Relaxed structures from a DFT study of Sb on N's site at the I1 stacking fault on (0001) in AlN (P63mc)

They can include metastable forms and reference structures, such as a clean host or a free molecule. Learned potentials proposed many of the starting structures, and made any amorphous part.

A guest at one site (Al132N131Sb), relaxed in r2SCAN:
264
Lattice="9.3213 -5.3817 0 0 10.7633 0 -1.5536 0.8969 27.4203" pbc="T T T"
N 4.668 -2.694 1.844
N 7.761 -2.686 1.836
N 6.222 -0.004 1.844
N 4.668 2.695 1.836
N 7.76 2.687 1.844
N 0 5.391 1.844
N 3.107 5.391 1.844
N 6.207 5.377 1.844
N 1.554 8.065 1.836
N 0.001 0.001 1.872
N 3.107 0.001 1.872
N 1.554 2.691 1.872
Al 6.214 -1.793 2.446
Al 4.68 0.907 2.422
Al 7.768 0.897 2.446
Al -0.018 3.6 2.422
Al 3.125 3.6 2.422
Al 6.215 3.589 2.446
Al 1.554 6.278 2.446
Al 4.661 6.279 2.446
Al 7.749 6.288 2.422
Al -0.002 8.949 2.422
Al 3.109 8.949 2.422
Al 1.554 0.897 2.46
N 6.213 -1.793 4.344
N 4.695 0.912 4.304
N 7.768 0.897 4.341
N -0.03 3.61 4.304
N 3.137 3.61 4.304
N 6.215 3.589 4.344
N 1.553 6.278 4.344
N 4.661 6.279 4.341
N 7.733 6.294 4.304
N -0.004 8.933 4.304
N 3.111 8.933 4.304
N 1.553 0.898 4.403
Al 3.182 -0.043 4.835
Al 1.553 2.779 4.835
Al -0.076 10.72 4.835
Al 7.767 -2.69 4.94
Al 6.224 -0.002 4.941
Al 4.661 2.692 4.939
Al 7.761 2.684 4.941
Al -0.003 5.392 4.941
Al 3.11 5.391 4.941
Al 6.205 5.38 4.941
Al 1.553 8.072 4.94
Al 4.667 8.066 4.941
N 3.188 -0.047 6.69
N 1.553 2.786 6.69
N -0.082 10.717 6.69
N 4.676 -2.696 6.838
N 6.226 -0.01 6.838
Al 1.553 0.898 6.823
N 7.752 2.686 6.838
N 0.003 5.398 6.838
N 3.104 5.398 6.838
N 6.202 5.371 6.838
N 7.786 -2.701 6.85
N 4.642 2.681 6.85
N 1.553 8.095 6.85
Al 3.125 -1.783 7.436
Al 6.229 -1.802 7.444
Al 4.661 0.876 7.436
Al 7.768 0.898 7.433
Al 0.018 3.599 7.436
Al 3.089 3.599 7.436
Al 6.199 3.58 7.444
Al 1.553 6.297 7.444
Al 4.66 6.279 7.433
Al 7.767 6.258 7.436
Al -0.018 8.98 7.436
Sb 1.553 0.897 9.228
N 7.768 0.898 9.331
N 4.66 6.279 9.331
N 6.245 -1.811 9.356
N 4.786 0.872 9.352
N 6.182 3.57 9.356
N -0.041 3.71 9.352
N 3.147 3.71 9.352
N 1.553 6.316 9.356
N 7.642 6.253 9.353
N -0.085 8.875 9.353
N 3.192 8.875 9.353
Al 7.801 -2.71 9.951
Al 6.295 -0.028 9.951
Al 7.702 2.636 9.951
Al 4.627 2.672 9.951
Al 6.132 5.354 9.951
Al -0.016 5.467 9.951
Al 3.123 5.467 9.951
Al 4.726 8.017 9.951
Al 1.553 8.112 9.951
Al 3.448 -0.196 10.103
Al 1.553 3.085 10.103
Al -0.342 10.567 10.103
N 7.78 -2.698 11.866
N 6.234 -0.009 11.862
N 4.647 2.684 11.866
N 7.749 2.679 11.862
N -0.002 5.405 11.862
N 3.109 5.404 11.862
N 6.194 5.373 11.862
N 1.553 8.088 11.866
N 4.679 8.06 11.862
N 3.185 -0.045 11.955
N 1.553 2.782 11.954
N -0.079 10.719 11.954
Al 1.553 0.898 12.369
Al 6.224 -1.799 12.457
Al 4.698 0.902 12.5
Al 7.767 0.898 12.471
Al -0.022 3.619 12.5
Al 3.129 3.619 12.5
Al 6.204 3.583 12.457
Al 1.553 6.291 12.457
Al 4.66 6.279 12.471
Al 7.73 6.283 12.5
Al -0.016 8.936 12.5
Al 3.122 8.936 12.5
N 1.554 0.897 14.33
N 7.753 -4.477 14.395
N 6.211 -1.792 14.369
N 4.676 0.905 14.396
N 7.768 0.897 14.378
N -0.014 3.598 14.395
N 3.121 3.598 14.395
N 6.217 3.59 14.369
N 1.554 6.275 14.369
N 4.661 6.279 14.378
N -0.001 8.953 14.395
N 3.109 8.953 14.396
Al 6.206 -3.579 14.987
Al 1.554 -0.89 14.963
Al 4.66 -0.896 14.978
Al 7.757 -0.894 14.987
Al 0.006 1.791 14.963
Al 3.102 1.791 14.963
Al 6.223 1.802 14.988
Al 1.554 4.484 14.977
Al 4.672 4.488 14.987
Al 7.769 4.485 14.978
Al 0.003 7.165 14.987
Al 3.104 7.165 14.988
N 6.211 -3.584 16.877
N 1.554 -0.894 16.862
N 4.661 -0.897 16.871
N 7.763 -0.895 16.877
N 0.003 1.793 16.862
N 3.105 1.793 16.862
N 6.219 1.798 16.878
N 1.554 4.485 16.871
N 4.666 4.487 16.877
N 7.768 4.485 16.871
N 0.002 7.17 16.877
N 3.106 7.17 16.878
Al 7.77 -4.483 17.452
Al 3.105 -1.793 17.452
Al 6.211 -1.792 17.464
Al 1.554 0.897 17.454
Al 4.66 0.899 17.452
Al 7.768 0.897 17.465
Al -0.001 3.586 17.452
Al 3.108 3.586 17.452
Al 6.218 3.59 17.464
Al 1.554 6.275 17.464
Al 4.661 6.279 17.465
Al 0.002 8.97 17.452
N 7.769 -4.484 19.347
N 3.106 -1.793 19.348
N 1.554 0.897 19.348
N 4.66 0.898 19.348
N 0 3.587 19.347
N 3.108 3.587 19.348
N 0.001 8.97 19.348
N 6.214 -1.793 19.355
N 7.768 0.897 19.356
N 6.216 3.589 19.355
N 1.554 6.277 19.355
N 4.661 6.279 19.356
Al 6.216 -3.588 19.938
Al 1.554 -0.896 19.936
Al 4.659 -0.896 19.937
Al 7.769 -0.898 19.938
Al 0.001 1.794 19.936
Al 3.107 1.794 19.936
Al 6.214 1.794 19.938
Al 1.554 4.482 19.937
Al 4.66 4.484 19.938
Al 7.77 4.486 19.937
Al 0.001 7.177 19.938
Al 3.107 7.177 19.938
N 6.216 -3.588 21.831
N 1.553 -0.896 21.829
N 4.661 -0.897 21.831
N 7.769 -0.898 21.831
N 0 1.794 21.83
N 3.106 1.794 21.829
N 6.214 1.794 21.831
N 1.553 4.483 21.83
N 4.66 4.484 21.832
N 7.769 4.486 21.83
N 0 7.177 21.832
N 3.107 7.177 21.831
Al 7.769 -4.484 22.419
Al 3.106 -1.793 22.416
Al 6.215 -1.794 22.417
Al 1.553 0.898 22.418
Al 4.66 0.898 22.416
Al 7.768 0.896 22.415
Al 0.001 3.587 22.419
Al 3.106 3.587 22.418
Al 6.216 3.588 22.415
Al 1.554 6.278 22.415
Al 4.662 6.279 22.415
Al 0.001 8.971 22.418
N 7.769 -4.484 24.313
N 3.106 -1.793 24.308
N 6.216 -1.794 24.311
N 1.553 0.898 24.312
N 4.659 0.898 24.308
N 7.768 0.896 24.308
N 0 3.586 24.313
N 3.106 3.587 24.312
N 6.216 3.589 24.308
N 1.554 6.277 24.308
N 4.662 6.28 24.308
N 0 8.971 24.312
Al 6.215 -3.588 24.899
Al 1.554 -0.895 24.899
Al 4.66 -0.896 24.892
Al 7.769 -0.897 24.899
Al 0 1.794 24.903
Al 3.106 1.793 24.899
Al 6.214 1.794 24.892
Al 1.552 4.485 24.899
Al 4.662 4.485 24.892
Al 7.768 4.486 24.899
Al 0 7.175 24.892
Al 3.107 7.176 24.892
N 1.555 -0.894 26.794
N 4.66 -0.896 26.781
N 7.771 -0.896 26.794
N 0 1.794 26.801
N 3.106 1.792 26.794
N 6.214 1.794 26.783
N 1.551 4.485 26.794
N 4.661 4.485 26.781
N 7.766 4.487 26.794
N 0 7.175 26.781
N 3.107 7.176 26.783
N 6.216 7.174 26.794
Al 7.768 -4.484 27.387
Al 3.112 -1.796 27.373
Al 6.211 -1.792 27.369
Al 1.553 0.898 27.388
Al 4.665 0.894 27.373
Al 7.768 0.902 27.373
Al 0 3.588 27.387
Al 3.111 3.59 27.37
Al 6.21 3.586 27.373
Al 1.553 6.284 27.373
Al 4.657 6.276 27.373
Al 0 8.966 27.37

A guest at one site (Al132N131Sb), relaxed in r2SCAN:
264
Lattice="9.3213 -5.3817 0 0 10.7633 0 -1.5536 0.8969 27.4203" pbc="T T T"
Sb 1.553 2.691 1.758
N 4.661 -2.691 1.86
N 7.643 -2.665 1.882
N 3.147 -0.121 1.881
N 6.183 0.018 1.884
N 4.786 2.717 1.881
N 7.768 2.691 1.86
N 6.245 5.4 1.884
N -0.085 5.477 1.881
N 3.192 5.477 1.881
N 1.554 8.036 1.884
N -0.04 10.642 1.881
Al 7.801 -4.466 2.479
Al 6.133 -1.765 2.479
Al 4.627 0.916 2.479
Al 7.702 0.953 2.479
Al 6.295 3.617 2.479
Al 1.554 6.24 2.479
Al 4.726 6.334 2.479
Al -0.016 8.885 2.479
Al 3.123 8.885 2.479
Al 8.98 -1.597 2.634
Al 1.554 0.503 2.634
Al 3.448 3.785 2.634
N 7.779 -4.478 4.392
N 6.195 -1.785 4.389
N 4.65 0.904 4.392
N 7.751 0.909 4.389
N 6.233 3.597 4.389
N 1.554 6.266 4.392
N 4.678 6.291 4.389
N -0.002 8.949 4.389
N 3.109 8.949 4.389
N 1.554 0.808 4.487
N -0.077 3.633 4.487
N 3.184 3.633 4.487
Al 1.554 2.691 4.898
Al 4.661 -2.691 4.997
Al 7.73 -2.698 5.028
Al 3.132 -0.029 5.028
Al 6.206 0.005 4.985
Al 4.699 2.684 5.028
Al 7.768 2.691 4.997
Al -0.013 5.418 5.028
Al 3.12 5.418 5.028
Al 6.223 5.387 4.985
Al 1.554 8.063 4.986
Al -0.025 10.734 5.028
N 1.554 2.691 6.839
N 4.661 -2.691 6.891
N 7.751 -2.7 6.911
N 3.124 -0.01 6.911
N 6.217 -0.001 6.885
N 4.678 2.682 6.911
N 7.768 2.691 6.891
N -0.001 5.401 6.911
N 3.108 5.401 6.911
N 6.212 5.381 6.885
N 1.554 8.075 6.885
N -0.016 10.753 6.911
Al 6.209 -1.79 7.489
Al 1.554 0.902 7.452
Al 4.669 0.892 7.494
Al 7.762 0.9 7.489
Al 0.004 3.586 7.452
Al 3.103 3.586 7.452
Al 6.22 3.591 7.489
Al 1.554 6.289 7.494
Al 4.667 6.282 7.489
Al 7.759 6.274 7.494
Al 0 8.963 7.489
Al 3.107 8.963 7.489
N 6.211 -1.79 9.379
N 1.554 0.899 9.357
N 4.663 0.896 9.382
N 7.764 0.898 9.379
N 0.002 3.587 9.356
N 3.106 3.587 9.357
N 6.217 3.591 9.379
N 1.554 6.282 9.382
N 4.665 6.28 9.379
N 7.765 6.277 9.382
N 0.001 8.965 9.379
N 3.106 8.966 9.379
Al 1.554 2.691 9.949
Al 4.661 -2.69 9.968
Al 7.771 -2.688 9.955
Al 0.003 0.001 9.955
Al 3.104 0.001 9.955
Al 6.214 0.001 9.97
Al 4.658 2.694 9.955
Al 7.768 2.691 9.968
Al -0.001 5.378 9.955
Al 3.108 5.379 9.955
Al 6.215 5.382 9.97
Al 1.554 8.072 9.97
N 1.553 2.691 11.846
N 4.661 -2.69 11.859
N 7.769 -2.689 11.851
N 0.002 0.001 11.851
N 3.105 0.001 11.851
N 6.214 0 11.86
N 4.659 2.693 11.851
N 7.768 2.691 11.859
N 0 5.38 11.851
N 3.108 5.381 11.851
N 6.214 5.382 11.86
N 1.554 8.073 11.86
Al 7.77 -4.483 12.439
Al 3.107 -1.792 12.442
Al 6.216 -1.794 12.443
Al 1.553 0.899 12.439
Al 4.659 0.899 12.439
Al 7.769 0.896 12.443
Al 0.001 3.588 12.439
Al 3.106 3.588 12.438
Al 6.213 3.587 12.442
Al 1.554 6.277 12.439
Al 4.66 6.278 12.443
Al 0 8.971 12.443
N 7.769 -4.484 14.346
N 3.107 -1.793 14.348
N 6.216 -1.795 14.349
N 1.553 0.898 14.345
N 4.66 0.897 14.347
N 7.769 0.895 14.349
N 0.001 3.587 14.346
N 3.106 3.587 14.345
N 6.214 3.587 14.348
N 1.553 6.277 14.346
N 4.66 6.278 14.349
N 0 8.969 14.349
Al 6.215 -3.589 14.947
Al 1.554 -0.896 14.945
Al 4.662 -0.898 14.945
Al 7.77 -0.898 14.948
Al 0 1.794 14.947
Al 3.106 1.794 14.946
Al 6.215 1.792 14.945
Al 1.553 4.484 14.947
Al 4.659 4.483 14.945
Al 7.767 4.485 14.945
Al 0.001 7.174 14.947
Al 3.106 7.175 14.945
N 6.216 -3.588 16.841
N 1.554 -0.896 16.837
N 4.662 -0.898 16.837
N 7.77 -0.899 16.842
N 0 1.795 16.841
N 3.106 1.794 16.84
N 6.216 1.792 16.837
N 1.553 4.483 16.841
N 4.659 4.483 16.837
N 7.767 4.486 16.837
N 0.001 7.173 16.841
N 3.106 7.174 16.837
Al 7.769 -4.485 17.427
Al 3.107 -1.794 17.421
Al 6.215 -1.794 17.427
Al 1.552 0.897 17.427
Al 4.661 0.896 17.42
Al 7.768 0.895 17.427
Al 0.001 3.587 17.431
Al 3.106 3.588 17.427
Al 6.214 3.587 17.421
Al 1.554 6.277 17.427
Al 4.66 6.277 17.42
Al 0 8.97 17.42
N 7.771 -4.485 19.323
N 3.107 -1.794 19.312
N 6.216 -1.792 19.323
N 1.551 0.896 19.323
N 4.661 0.896 19.31
N 7.767 0.894 19.323
N 0 3.587 19.329
N 3.106 3.589 19.323
N 6.214 3.587 19.312
N 1.555 6.276 19.323
N 4.66 6.278 19.31
N 0 8.969 19.31
Al 4.657 -0.895 19.902
Al 7.768 -0.898 19.916
Al 0 1.794 19.916
Al 3.111 1.791 19.898
Al 6.21 1.795 19.902
Al 1.553 4.484 19.916
Al 4.665 4.487 19.902
Al 7.768 4.479 19.902
Al 0 7.179 19.898
Al 3.112 7.177 19.902
Al 6.211 7.173 19.898
Al 1.553 9.861 19.902
N 4.654 -0.893 21.793
N 7.769 -0.898 21.821
N 0 1.794 21.821
N 3.114 1.789 21.785
N 6.207 1.797 21.793
N 1.553 4.484 21.821
N 4.668 4.489 21.793
N 7.768 4.475 21.793
N 0 7.183 21.785
N 3.115 7.179 21.793
N 6.207 7.171 21.785
N 1.553 9.857 21.793
Al 3.107 -1.794 22.395
Al 6.195 -1.804 22.371
Al 1.571 0.885 22.371
Al 4.662 0.896 22.395
Al 7.766 0.917 22.371
Al 0 3.587 22.409
Al 3.126 3.578 22.371
Al 6.214 3.587 22.395
Al 1.555 6.299 22.371
Al 4.66 6.278 22.395
Al 7.751 6.266 22.371
Al 0 8.97 22.395
N 3.107 -1.794 24.29
N 6.18 -1.809 24.253
N 1.584 0.875 24.253
N 4.662 0.896 24.293
N 7.764 0.934 24.253
N 3.141 3.572 24.253
N 6.214 3.587 24.29
N 1.558 6.315 24.253
N 4.66 6.278 24.293
N 7.738 6.256 24.253
N 0 8.97 24.293
N 0 3.587 24.352
Al 7.693 -0.854 24.784
Al 0 1.707 24.784
Al 1.629 4.528 24.784
Al 6.214 -3.589 24.889
Al 4.651 -0.895 24.89
Al 3.108 1.793 24.889
Al 6.208 1.801 24.89
Al 4.67 4.486 24.89
Al 7.765 4.475 24.89
Al 0 7.176 24.889
Al 3.114 7.182 24.89
Al 1.557 9.857 24.89
N 7.686 -0.85 26.639
N 0 1.7 26.639
N 1.635 4.532 26.639
N 6.233 -3.577 26.799
N 4.648 -0.887 26.787
N 3.088 1.805 26.799
N 6.199 1.799 26.787
Al 0 3.588 26.774
N 4.673 4.495 26.787
N 7.771 4.469 26.787
N 0 7.154 26.799
N 3.122 7.181 26.787
N 1.551 9.85 26.787
Al 3.107 -1.794 27.382
Al 6.214 -1.773 27.385
Al -1.535 0.886 27.385
Al 1.535 0.886 27.385
Al 4.646 0.905 27.393
Al 7.749 0.886 27.385
Al 3.107 3.609 27.385
Al 6.214 3.588 27.382
Al 1.572 6.268 27.385
Al 4.675 6.287 27.393
Al 0 8.952 27.393

A guest at one site (Al132N131Sb), relaxed in r2SCAN:
264
Lattice="9.3213 -5.3817 0 0 10.7633 0 -1.5536 0.8969 27.4203" pbc="T T T"
Al 3.448 -0.196 0.143
Al 1.554 3.086 0.144
Al 8.98 5.185 0.144
N 7.779 -2.696 1.902
N 6.233 -0.008 1.899
N 4.65 2.685 1.902
N 7.75 2.68 1.899
N -0.002 5.404 1.899
N 3.109 5.403 1.899
N 6.195 5.374 1.899
N 1.554 8.086 1.902
N 4.678 8.061 1.899
N 3.184 -0.044 1.996
N 1.554 2.781 1.996
N -0.078 10.719 1.996
Al 1.553 0.898 2.407
Al 6.222 -1.798 2.495
Al 4.699 0.905 2.538
Al 7.768 0.898 2.507
Al -0.025 3.618 2.537
Al 3.132 3.618 2.538
Al 6.206 3.584 2.495
Al 1.554 6.289 2.495
Al 4.661 6.28 2.507
Al 7.73 6.286 2.538
Al -0.013 8.934 2.538
Al 3.12 8.934 2.538
N 1.554 0.898 4.349
N 7.751 -4.475 4.42
N 6.212 -1.792 4.395
N 4.678 0.907 4.42
N 7.768 0.898 4.401
N -0.016 3.599 4.42
N 3.124 3.599 4.42
N 6.216 3.59 4.395
N 1.554 6.277 4.395
N 4.661 6.28 4.401
N -0.001 8.951 4.42
N 3.108 8.951 4.42
Al 4.666 -2.693 4.999
Al 7.759 -2.685 5.004
Al 0.004 0.003 4.961
Al 3.103 0.003 4.961
Al 6.22 -0.003 4.999
Al 1.554 2.687 4.961
Al 4.669 2.697 5.004
Al 7.762 2.688 4.999
Al 0 5.389 4.999
Al 3.107 5.389 4.999
Al 6.209 5.379 4.999
Al 1.554 8.064 5.004
N 4.665 -2.691 6.889
N 7.765 -2.689 6.892
N 0.002 0.002 6.866
N 3.106 0.002 6.866
N 6.217 -0.002 6.889
N 1.554 2.69 6.866
N 4.663 2.693 6.892
N 7.764 2.69 6.889
N 0.001 5.387 6.889
N 3.106 5.387 6.889
N 6.211 5.379 6.889
N 1.554 8.07 6.892
Al 7.771 -4.486 7.465
Al 3.108 -1.79 7.465
Al 6.215 -1.794 7.48
Al 1.554 0.898 7.459
Al 4.658 0.895 7.465
Al 7.768 0.898 7.478
Al 0.004 3.587 7.465
Al 3.104 3.587 7.465
Al 6.214 3.588 7.48
Al 1.554 6.28 7.48
Al 4.661 6.279 7.478
Al -0.001 8.974 7.465
N 7.77 -4.485 9.36
N 3.108 -1.791 9.361
N 6.215 -1.793 9.37
N 1.554 0.898 9.356
N 4.66 0.896 9.361
N 7.768 0.898 9.369
N 0.002 3.588 9.36
N 3.105 3.588 9.36
N 6.215 3.589 9.37
N 1.554 6.279 9.37
N 4.661 6.279 9.369
N 0 8.972 9.36
Al 7.77 -2.691 9.949
Al 0.001 0.002 9.948
Al 3.106 0.002 9.948
Al 1.554 2.69 9.948
Al 4.659 2.691 9.948
Al 1.554 8.075 9.948
Al 4.66 -2.689 9.952
Al 6.213 0.001 9.952
Al 7.77 2.692 9.952
Al 0 5.38 9.952
Al 3.108 5.381 9.952
Al 6.216 5.384 9.952
N 4.66 -2.689 11.845
N 7.769 -2.69 11.843
N 0.001 0.002 11.843
N 3.106 0.002 11.842
N 6.213 0.001 11.845
N 1.554 2.691 11.843
N 4.66 2.692 11.842
N 7.77 2.692 11.845
N 0 5.381 11.845
N 3.108 5.381 11.845
N 6.216 5.384 11.845
N 1.553 8.074 11.842
Al 7.769 -4.483 12.432
Al 3.106 -1.792 12.429
Al 6.215 -1.793 12.43
Al 1.553 0.898 12.432
Al 4.659 0.899 12.429
Al 7.768 0.897 12.429
Al 0.001 3.587 12.432
Al 3.107 3.588 12.431
Al 6.215 3.589 12.428
Al 1.554 6.279 12.428
Al 4.662 6.28 12.429
Al 0.001 8.971 12.431
N 7.769 -4.484 14.339
N 3.106 -1.793 14.335
N 6.216 -1.795 14.338
N 1.553 0.897 14.339
N 4.659 0.898 14.335
N 7.768 0.895 14.335
N 0 3.586 14.339
N 3.106 3.587 14.338
N 6.216 3.588 14.334
N 1.554 6.277 14.334
N 4.662 6.279 14.335
N 0 8.971 14.338
Al 6.215 -3.589 14.938
Al 1.554 -0.896 14.938
Al 4.66 -0.897 14.931
Al 7.769 -0.897 14.938
Al 0 1.794 14.942
Al 3.106 1.793 14.938
Al 6.214 1.794 14.932
Al 1.552 4.485 14.938
Al 4.661 4.485 14.931
Al 7.767 4.486 14.938
Al 0 7.175 14.931
Al 3.107 7.175 14.932
N 1.555 -0.895 16.833
N 4.66 -0.897 16.82
N 7.771 -0.897 16.833
N 0 1.794 16.839
N 3.106 1.791 16.833
N 6.214 1.794 16.822
N 1.551 4.485 16.833
N 4.661 4.485 16.82
N 7.766 4.486 16.833
N 0 7.175 16.82
N 3.107 7.175 16.822
N 6.216 7.173 16.833
Al 7.768 -4.485 17.425
Al 3.112 -1.796 17.412
Al 6.211 -1.792 17.408
Al 1.553 0.897 17.426
Al 4.665 0.894 17.412
Al 7.768 0.902 17.411
Al 0 3.587 17.425
Al 3.111 3.589 17.408
Al 6.21 3.585 17.412
Al 1.553 6.283 17.412
Al 4.657 6.275 17.411
Al 0 8.965 17.408
N 7.768 -4.485 19.33
N 3.115 -1.798 19.302
N 6.207 -1.79 19.295
N 1.553 0.897 19.331
N 4.668 0.892 19.302
N 7.768 0.906 19.302
N 0 3.587 19.331
N 3.114 3.592 19.295
N 6.207 3.584 19.302
N 1.553 6.287 19.302
N 4.653 6.274 19.302
N 0 8.961 19.295
Al 4.66 -0.897 19.905
Al 7.751 -0.885 19.88
Al 0 1.794 19.918
Al 3.126 1.803 19.88
Al 6.214 1.794 19.904
Al 1.571 4.496 19.88
Al 4.662 4.485 19.905
Al 7.766 4.464 19.88
Al 0 7.175 19.905
Al 3.107 7.175 19.904
Al 6.195 7.185 19.88
Al 1.555 9.845 19.88
N 4.66 -0.896 21.802
N 7.738 -0.875 21.762
N 3.141 1.809 21.762
N 6.214 1.794 21.8
N 7.764 4.448 21.762
N 1.584 4.507 21.762
N 4.662 4.485 21.802
N 0 7.174 21.802
N 3.107 7.176 21.8
N 6.18 7.191 21.762
N 1.558 9.83 21.762
N 0 1.794 21.861
Al 1.629 0.854 22.294
Al 0 3.675 22.294
Al 7.693 6.235 22.294
Al 6.214 -1.794 22.398
Al 4.67 0.895 22.4
Al 7.765 0.906 22.4
Al 3.108 3.588 22.398
Al 6.208 3.581 22.4
Al 1.557 6.288 22.4
Al 4.651 6.277 22.4
Al 0 8.969 22.398
Al 3.114 8.963 22.4
N 1.635 0.851 24.148
N 0 3.682 24.148
N 7.686 6.232 24.148
N 3.122 -1.799 24.297
N 6.233 -1.804 24.309
N 4.673 0.887 24.296
N 7.771 0.913 24.297
Al 0 1.794 24.284
N 3.088 3.577 24.309
N 6.199 3.583 24.297
N 1.551 6.295 24.296
N 4.648 6.269 24.297
N 0 8.992 24.309
Al 1.572 -0.886 24.895
Al 4.676 -0.905 24.902
Al 7.786 -0.886 24.895
Al 3.107 1.773 24.895
Al 6.214 1.794 24.891
Al 1.536 4.496 24.895
Al 4.646 4.477 24.902
Al 7.75 4.496 24.895
Al 0 7.193 24.902
Al 3.107 7.176 24.891
Al 6.214 7.155 24.895
Sb -0.001 1.795 26.688
N 4.692 -0.914 26.814
N 7.728 -0.775 26.811
N 3.232 1.769 26.811
N 6.214 1.795 26.79
N 7.683 4.39 26.811
N 4.629 4.468 26.814
N 1.593 4.607 26.811
N 0 7.213 26.814
N 3.107 7.176 26.79
N 6.089 7.15 26.811
N 1.639 9.772 26.811
Al 6.248 -1.812 27.409
Al 4.742 0.869 27.409
Al 7.752 0.982 27.409
Al 6.149 3.533 27.409
Al 3.074 3.569 27.409
Al 4.579 6.251 27.409
Al 1.569 6.364 27.409
Al 3.172 8.915 27.409
Al 0 9.009 27.409
